Relaxed structures: amorphous Si87Ba7Al6 oxynitride with 65% N

A learned potential made each cell by melting and quenching, and DFT then relaxed it at 0 K.

A cell of the glass, with its volume free (Al2Ba3N38O21Si36), relaxed in r2SCAN+rVV10:
100
Lattice="10.6579 0 0 0 10.6579 0 0 0 10.6579" pbc="T T T"
N 7.216 5.504 0.013
N 10.615 5.671 0.157
N 2.699 6.903 0.158
O 8.294 0.335 0.44
N 6.775 8.34 0.385
N 3.896 9.791 0.485
Si 9.504 1.466 0.619
N 0.253 0.462 0.672
Al 5.872 4.654 0.917
Si 1.548 6.112 0.993
Si 9.923 7.137 0.972
Si 7.026 6.834 1.084
Si 1.657 1.212 1.311
N 6.517 3.149 1.629
O 2.346 4.949 1.809
O 5.777 6.116 1.9
N 8.515 6.955 1.875
N 9.08 2.462 1.96
N 0.617 7.117 2.085
N 1.197 2.598 2.248
Si 3.932 10.176 2.152
O 5.176 0.654 2.303
O 3.983 2.905 2.442
N 2.413 0.261 2.556
Si 5.454 2.227 2.577
Si 2.523 3.604 2.658
Si 7.762 3.266 2.826
Si 10.367 2.163 3.028
O 10.457 0.532 3.187
O 4.327 9.04 3.179
Si 8.28 6.67 3.532
N 8.28 4.813 3.632
Si 0.564 7.526 3.737
Si 1.208 10.598 3.795
N 6.606 2.31 3.945
O 1.136 9.022 3.923
O 0.303 4.985 4.04
Ba 4.475 6.727 3.971
O 6.942 7.415 3.964
N 2.682 4.075 4.261
N 9.599 7.517 4.334
Ba 6.473 9.965 4.404
N 9.736 2.645 4.506
Si 9.587 4.321 4.61
Si 1.593 5.166 5.045
N 1.649 6.891 5.051
N 0.955 0.58 5.366
O 9.009 10.233 5.367
Al 9.862 1.132 5.598
Si 6.275 2.518 5.619
Si 9.333 8.645 5.641
Si 3.225 3.356 5.73
N 4.924 3.721 5.849
N 3.254 1.634 6.115
O 6.15 6.165 6.147
O 9.717 4.746 6.182
N 7.384 3.631 6.367
O 8.013 8.111 6.366
N 2.097 4.455 6.522
Si 1.494 7.945 6.521
N 5.323 8.652 6.508
Si 2.005 0.507 6.632
Si 6.073 4.663 6.621
O 10.653 8.547 6.582
N 5.933 1.269 6.698
N 2.546 9.369 6.819
Si 6.585 7.602 6.87
N 9.456 2.07 7.241
Si 8.904 3.704 7.153
Si 4.425 1.541 7.349
Si 4.108 9.072 7.541
O 1.566 6.815 7.736
Si 2.082 5.292 8.007
N 1.423 1.415 8.074
O 6.055 4.558 8.346
O 4.026 0.203 8.397
O 3.668 5.486 8.357
Si 10.401 1.504 8.527
N 3.899 2.804 8.461
N 6.853 7.078 8.483
N 8.863 4.629 8.644
O 10.048 10.609 8.923
Si 4.506 4.298 9.019
Si 2.246 2.562 9.092
N 1.339 4.114 9.105
Si 7.465 5.608 9.072
N 4.399 8.349 9.058
N 7.124 9.774 9.056
Ba 7.016 1.619 9.162
Si 6.14 8.428 9.412
N 1.865 9.497 9.727
Si 10.315 4.326 9.752
Si 3.095 0.067 9.946
N 9.965 2.528 9.936
Si 0.23 9.819 10.158
Si 3.151 8.351 10.307
Si 8.064 9.426 10.446
N 2.619 1.615 10.545
O 4.552 4.252 10.577
N 9.687 8.615 10.634

A cell of the glass, with its volume free (Al3Ba3N39O21Si36), relaxed in r2SCAN+rVV10:
102
Lattice="10.6916 0 0 0 10.6916 0 0 0 10.6916" pbc="T T T"
O 10.292 4.766 0.094
N 0.072 7.668 0.086
Si 7.582 2.38 0.213
Si 10.479 1.903 0.35
Al 1.172 4.143 0.329
Si 3.469 5.345 0.298
O 10.386 0.31 0.42
N 5.181 5.237 0.435
O 6.243 2.831 1.078
Si 9.185 10.047 1.095
N 9.036 2.382 1.185
N 0.829 2.633 1.522
Si 6.094 4.392 1.656
O 7.887 0.02 1.836
N 2.465 4.791 1.788
Ba 5.311 7.796 1.764
Si 0.151 7.645 1.85
N 4.994 10.432 1.87
N 7.499 5.049 2.087
N 10.168 9.231 2.262
Si 3.616 0.384 2.513
N 1.87 7.512 2.521
N 3.675 2.043 2.648
Si 9.993 2.461 2.609
N 9.989 6.349 2.593
Si 6.479 0.153 2.666
Al 2.156 3.034 2.801
N 2.169 10.273 2.75
O 5.185 4.158 3.039
Si 8.257 6.196 2.951
Si 2.26 5.93 3.06
Si 0.39 10.262 3.328
N 7.362 7.517 3.359
N 6.245 1.59 3.63
Si 2.283 8.776 3.616
N 10.504 1.124 3.654
Si 4.964 2.662 3.657
N 10.12 3.535 3.893
Si 10.228 5.263 3.957
N 6.787 9.949 4.082
O 3.485 5.927 4.242
N 1.162 5.531 4.333
O 3.701 8.735 4.478
N 0.883 9.104 4.539
O 8.738 5.601 4.556
Si 7.591 8.576 4.618
N 1.891 2.712 4.689
Si 0.24 2.331 4.942
Si 6.807 0.683 5.025
N 4.601 2.945 5.35
N 8.263 1.117 5.538
Ba 6.215 5.513 5.468
Si 2.326 5.857 5.525
N 9.042 8.805 5.595
Si 10.655 8.463 5.818
Si 2.929 3.093 5.966
N 6.765 8.183 6.127
Si 3.446 8.677 6.14
O 10.681 6.808 6.22
O 2.503 7.335 6.182
N 5.567 0.377 6.3
O 2.648 10.039 6.526
N 10.56 2.199 6.633
Si 4.92 1.892 6.727
N 2.504 4.618 6.713
Si 8.812 1.847 6.845
Si 5.943 9.464 7.03
O 7.97 3.273 7.068
Si 8.22 8.536 7.11
O 3.327 2.042 7.22
O 0.407 9.202 7.204
N 4.54 8.62 7.435
Si 10.349 6.439 7.795
Si 1.748 9.79 7.87
O 5.679 2.672 8.003
N 7.297 9.669 8.037
Si 0.091 1.5 8.223
O 6.429 5.201 8.203
N 9.259 7.717 8.217
N 9.184 0.925 8.324
Si 7.001 3.679 8.292
O 9.54 5.11 8.282
O 3.845 6.224 8.256
Si 2.509 5.268 8.37
O 1.365 0.535 8.508
N 1.162 6.339 8.61
Si 3.98 7.749 8.948
N 2.452 8.761 9.046
Si 7.995 10.654 9.239
O 0.282 2.473 9.592
O 5.45 7.701 9.716
N 7.859 3.664 9.778
N 2.64 4.292 9.839
Al 6.314 6.136 9.755
Si 8.987 4.993 9.879
Si 1.562 7.481 9.89
Si 9.103 7.801 9.947
N 7.028 1.036 10.074
Ba 4.395 1.632 10.17
N 8.113 6.438 10.277
N 8.566 9.363 10.364
N 3.024 6.952 10.622

A cell of the glass, with its volume free (Al3Ba3N39O21Si36), relaxed in r2SCAN+rVV10:
102
Lattice="10.7457 0 0 0 10.7457 0 0 0 10.7457" pbc="T T T"
N 3.652 2.575 0.024
Si 2.984 1.09 0.064
N 5.895 4.288 0.155
Si 7.08 9.137 0.229
O 5.434 8.847 0.422
Si 9.02 2.507 0.606
N 2.647 8.008 1.029
Si 4.586 3.4 1.07
O 7.651 6.198 1.227
Si 4.025 9.104 1.25
N 3.41 0.012 1.323
N 9.601 1.074 1.326
Si 0.924 8.385 1.32
Si 7.06 4.737 1.397
N 8.167 8.922 1.535
Si 0.59 0.792 1.556
N 7.985 3.291 1.729
Ba 1.31 4.263 1.74
N 0.28 9.847 1.785
O 5.523 2.305 1.911
Si 9.294 10.168 1.912
N 3.857 4.515 2.102
O 0.185 7.212 2.203
Al 7.588 7.482 2.675
Si 6.77 2.76 2.824
N 1.393 1.575 2.852
N 4.501 9.349 2.869
N 5.578 6.861 3.038
Si 3.602 0.028 3.072
N 6.389 4.478 3.207
Si 4.759 5.391 3.156
O 9.185 10.476 3.475
N 8.557 6.318 3.794
Si 5.429 8.352 3.784
Al 10.29 6.957 3.873
O 4.345 1.217 4.006
O 6.917 1.785 4.097
N 7.006 8.788 4.078
O 0.789 5.695 4.333
N 2.419 10.228 4.253
Si 1.531 1.038 4.459
Si 7.392 5.367 4.489
N 3.65 5.419 4.771
Si 9.868 10.165 4.879
Si 5.611 1.433 5.034
N 10.157 8.469 5.077
O 0.249 0.49 5.299
Si 2.003 5.893 5.344
N 4.492 8.226 5.3
Si 2.764 8.995 5.391
Si 7.398 9.622 5.461
N 2.112 2.283 5.593
Al 3.48 3.533 5.649
O 2.004 7.542 5.61
N 7.912 4.143 5.695
N 6.125 5.765 5.703
Si 4.622 6.507 5.831
N 5.943 10.662 5.841
O 8.608 10.656 5.78
O 10.501 3.663 5.943
N 5.247 2.918 6
Si 6.383 4.225 6.485
Si 9.317 4.594 6.513
O 9.627 6.191 6.454
Si 9.451 7.832 6.499
Si 4.909 9.52 6.52
Si 1.036 3.043 6.714
N 7.855 8.42 6.708
N 2.117 4.615 6.78
N 3.287 9.875 6.801
N 3.94 6.5 7.376
O 10.227 8.128 7.928
N 5.539 8.819 7.907
O 9.284 4.328 8.133
O 6.475 4.402 8.139
N 0.385 2.324 8.228
Si 2.9 5.335 8.221
Si 7.237 8.977 8.189
O 7.435 10.661 8.216
Si 2.843 9.89 8.449
N 1.222 10.207 8.43
Si 4.58 7.59 8.563
O 4.09 4.29 8.747
Ba 5.583 1.808 8.918
Si 9.805 3.134 9.126
Si 0.006 9.173 9.056
Si 0.545 0.841 9.192
N 3.232 8.408 9.181
O 3.514 0.355 9.344
Si 5.473 4.941 9.383
Si 8.304 0.42 9.517
N 2.052 5.908 9.522
O 5.394 6.551 9.523
N 9.862 10.574 9.457
N 8.455 2.111 9.646
N 7.708 8.349 9.627
Ba 9.396 6.337 10.042
Si 2.18 7.453 10.133
N 0.583 8.168 10.333
O 7.205 0.054 10.706
N 1.273 1.135 10.728
N 10.1 3.682 10.703

A cell of the glass, with its volume free (Al2Ba2N38O20Si36), relaxed in r2SCAN+rVV10:
98
Lattice="10.4019 0 0 0 10.4019 0 0 0 10.4019" pbc="T T T"
Si 6.361 1.58 0.099
N 7.409 8.462 0.177
Si 9.046 7.961 0.421
N 5.438 0.12 0.458
N 2.791 9.483 0.536
N 10.388 2.408 0.767
Si 3.821 2.502 0.78
N 10.164 9.239 0.793
Si 8.784 3.086 0.944
O 1.211 7.366 0.874
Si 2.212 6.084 0.988
N 1.033 4.818 1.105
O 7.377 2.254 1.22
O 2.804 1.403 1.273
Si 7.063 8.136 1.834
N 8.485 7.113 1.904
N 4.91 2.848 2.003
N 5.32 8.073 2.124
Si 5.473 9.845 2.099
O 8.917 4.177 2.161
N 3.406 6.077 2.154
Si 2.755 10.311 2.188
Si 0.275 1.719 2.384
Si 0.148 4.51 2.539
Si 10.256 9.723 2.529
N 1.208 0.337 2.688
N 7.071 9.648 2.658
N 9.27 0.774 2.814
Ba 5.944 5.003 2.849
Si 3.836 7.498 2.905
N 4.367 0.305 3.055
N 2.698 8.777 3.199
Si 5.071 1.871 3.382
N 0.62 3.073 3.364
Si 9.418 6.941 3.378
N 0.277 5.832 3.542
Si 7.905 0.323 3.654
N 9.929 8.553 3.75
N 6.679 1.415 4.09
N 8.276 6.848 4.71
N 4.078 7.43 4.7
N 4.869 2.816 4.851
Si 2.587 8.459 4.901
Si 0.804 2.86 5.047
Al 1.419 5.7 5.079
O 8.116 9.785 5.087
O 2.342 2.358 5.296
O 7.533 3.639 5.327
Si 9.011 8.373 5.258
N 3.179 5.008 5.449
O 10.247 1.619 5.534
Si 6.447 2.439 5.455
Ba 5.582 9.358 5.606
N 1.455 7.492 5.672
Si 3.523 3.38 5.759
Al 7.822 5.338 5.765
N 0.566 4.261 5.945
Si 4.297 6.2 5.904
O 2.739 9.709 6.074
N 5.918 5.674 6.207
N 6.174 1.398 6.933
N 9.513 8.061 6.92
Si 10.053 1.341 7.107
Si 0.818 7.688 7.247
N 8.894 5.357 7.341
O 3.815 7.022 7.295
O 8.888 0.259 7.362
N 3.893 3.03 7.441
Si 0.108 4.764 7.489
Si 2.275 10.114 7.649
O 1.11 0.891 7.678
O 9.289 2.688 7.675
O 0.919 6.171 7.809
Si 7.396 0.538 7.9
Si 6.223 5.433 7.884
Si 4.72 1.639 7.993
O 6.827 3.909 8.046
Si 8.744 6.901 8.015
O 6.696 9.506 8.151
N 3.779 0.226 8.411
N 7.051 6.889 8.354
N 1.545 8.76 8.514
Si 8.072 3.108 8.679
O 0.631 3.932 8.825
N 4.875 5.297 8.937
Si 3.953 6.76 8.915
Si 4.044 3.808 8.984
N 7.534 1.537 9.242
Si 6.47 8.237 9.21
O 9.491 7.194 9.461
N 4.788 8.165 9.474
N 5.015 2.399 9.672
O 2.734 6.268 9.814
Si 4.144 9.722 9.919
O 8.495 3.947 9.992
N 2.841 3.481 10.157
Si 1.103 3.598 10.339
Si 1.324 8.744 10.401

A cell of the glass, with its volume free (Al3Ba3N39O21Si36), relaxed in r2SCAN+rVV10:
102
Lattice="10.8823 0 0 0 10.8823 0 0 0 10.8823" pbc="T T T"
Si 5.641 1.776 0.046
N 9.57 3.619 0.019
N 1.921 3.299 0.119
N 9.129 10.228 0.379
O 4.901 3.301 0.497
Ba 5.031 8.403 0.471
N 5.915 0.051 0.578
N 7.575 6.349 0.773
Si 8.433 2.684 0.885
Si 10.219 0.567 0.987
N 2.259 5.696 1.142
N 0.185 8.107 1.21
Si 1.774 7.391 1.259
Si 1.978 4.08 1.668
O 9.334 1.663 1.814
O 0.586 10.78 1.837
Si 7.651 5.365 2.021
N 7.523 3.7 2.07
Si 5.891 0.06 2.254
Si 0.615 9.247 2.391
O 0.578 4.105 2.481
N 5.54 1.751 2.561
O 3.03 3.258 2.638
N 2.128 8.399 2.701
N 4.804 9.865 2.908
O 7.365 10.585 2.968
Si 6.655 2.835 3.343
Si 4.206 2.454 3.404
O 7.581 5.986 3.545
O 10.384 9.386 3.518
Si 0.311 4.049 4.081
O 3.61 1.173 4.288
N 7.791 2.028 4.258
N 5.271 3.548 4.288
Si 2.694 8.132 4.311
O 3.57 6.643 4.387
Si 4.433 10.533 4.39
Si 7.504 0.351 4.469
O 0.078 2.503 4.547
N 9.677 4.63 4.554
O 1.643 4.666 4.818
Si 8.707 5.955 4.819
Ba 6.072 7.859 4.966
Si 9.807 9.238 4.979
Al 9.254 2.803 5.053
N 9.148 7.641 5.092
N 3.494 9.353 5.228
N 1.456 7.404 5.289
N 5.964 10.822 5.255
Si 2.365 5.991 5.389
N 8.783 10.547 5.412
Si 5.149 3.587 6.025
O 0.193 9.462 6.001
Ba 1.613 1.13 6.078
N 7.984 5.92 6.427
N 9.015 2.209 6.731
N 6.018 2.359 6.694
O 3.592 3.463 6.661
Si 0.935 8.169 6.733
Si 5.808 0.656 6.844
Si 8.948 7.336 6.794
O 2.833 5.854 6.936
Si 8.906 0.49 6.983
N 5.459 4.998 7.055
Al 3.825 9.272 7.183
O 7.958 8.506 7.314
N 4.268 0.204 7.369
N 10.537 7.258 7.449
Si 7.501 2.373 7.512
O 5.372 8.433 7.451
N 7.336 0.602 7.744
Si 3.832 4.808 7.668
Si 7.017 5.322 7.793
N 2.206 8.577 7.765
O 10.185 0.114 7.852
Si 6.715 8.36 8.422
N 7.631 3.771 8.482
O 1.979 0.966 8.571
O 10.753 3.36 8.796
Si 3.541 0.481 8.916
N 6.817 6.672 8.934
Si 10.44 6.664 9.039
Al 0.448 0.255 9.148
N 9.165 5.585 9.086
Si 9.225 3.948 9.218
N 3.453 4.753 9.361
O 0.919 5.898 9.485
Si 2.2 8.912 9.478
N 4.317 1.785 9.717
N 6.963 9.335 9.723
N 3.531 9.897 9.707
N 0.632 9.469 9.828
N 9.431 7.718 9.961
Si 8.135 6.604 10.095
Si 2.361 5.869 10.243
Si 3.599 3.242 10.313
Si 0.264 2.917 10.37
N 0.037 1.297 10.548
N 2.565 7.565 10.554
Si 7.486 10.653 10.623
N 7.397 1.775 10.711
Si 10.22 8.917 10.774

A cell of the glass, with its volume free (Al2Ba3N38O21Si36), relaxed in r2SCAN+rVV10:
100
Lattice="10.7588 0 0 0 10.7588 0 0 0 10.7588" pbc="T T T"
N 8.188 1.396 0.235
N 7.555 7.599 0.244
Si 3.192 6.422 0.314
Si 9.196 6.839 0.337
O 3.76 10.258 0.287
Ba 0.565 1.11 0.385
N 5.4 1.607 0.395
O 4.836 6.118 0.418
N 6.626 4.12 0.73
Si 6.931 2.388 0.864
O 6.006 9.72 1.22
Si 4.907 0.172 1.251
O 4.022 3.759 1.303
N 0.903 4.155 1.254
Si 5.224 4.871 1.465
Si 10.179 4.88 1.452
N 1.022 8.63 1.629
Si 7.178 8.645 1.592
Si 8.43 0.624 1.704
O 2.921 6.668 1.882
N 9.776 6.659 1.959
N 8.496 9.715 1.956
N 7.227 1.728 2.563
N 9.716 1.233 2.665
N 9.279 4.075 2.685
Si 10.709 7.821 2.739
Si 2.35 7.976 2.666
O 1.681 0.412 2.851
N 4.548 0.728 2.88
O 5.143 5.613 2.942
Si 8.773 2.546 3.225
N 7.141 8.174 3.299
O 5.697 3.392 3.406
N 3.321 9.047 3.499
Al 0.113 0.202 3.606
Si 5.78 1.757 3.627
Si 3.093 10.717 3.565
N 1.203 7.152 3.683
Si 8.441 9.343 3.666
N 10.134 8.969 4.029
Si 5.162 4.658 4.305
Si 9.101 4.696 4.261
O 8.184 6.027 4.337
Si 6.951 7.023 4.597
O 8.178 10.598 4.663
N 8.405 3.189 4.772
Si 0.964 6.241 5.029
O 2.817 0.554 5.109
N 10.442 5.123 5.193
N 6.04 1.631 5.298
N 4.089 3.738 5.335
N 10.72 0.694 5.354
N 5.829 5.925 5.357
O 2.447 5.757 5.467
O 6.97 8.202 5.815
Si 9.144 0.279 6.007
Si 7.471 2.514 6.027
Si 0.004 8.751 6.011
Si 1.477 0.478 6.088
Ba 3.907 8.298 6.061
Si 5.001 2.562 6.336
Si 3.193 4.683 6.406
N 0.368 7.15 6.4
N 1.409 9.555 6.581
Si 9.988 5.892 6.726
N 9.332 9.406 6.714
N 6.391 3.663 6.808
N 8.33 1.386 6.92
O 8.606 6.735 6.934
Si 8.108 8.264 7.004
Si 5.941 5.32 7.119
N 4.257 5.644 7.465
N 4.336 1.735 7.605
N 1.689 1.02 7.702
N 2.538 3.826 7.706
O 9.956 4.808 7.836
Si 2.828 2.19 8.226
Si 1.741 10.125 8.246
O 7.344 8.539 8.409
O 3.367 9.661 8.443
Ba 6.709 0.621 8.779
Si 3.612 4.716 8.796
N 6.602 5.925 8.758
O 7.787 3.455 9.205
Al 9.475 4.078 9.315
N 4.946 3.855 9.492
Si 6.621 7.498 9.515
O 0.25 3.247 9.609
N 0.94 9.82 9.639
Si 6.579 4.41 9.714
O 5.229 8.373 9.674
Si 3.754 9.04 9.917
N 2.697 2.475 10.035
N 2.543 5.229 10.033
O 10.339 7.693 10.274
N 2.64 7.855 10.329
Si 1.492 3.905 10.478
Si 0.991 8.48 10.637
Si 4.233 2.833 10.704
N 9.304 5.209 10.735
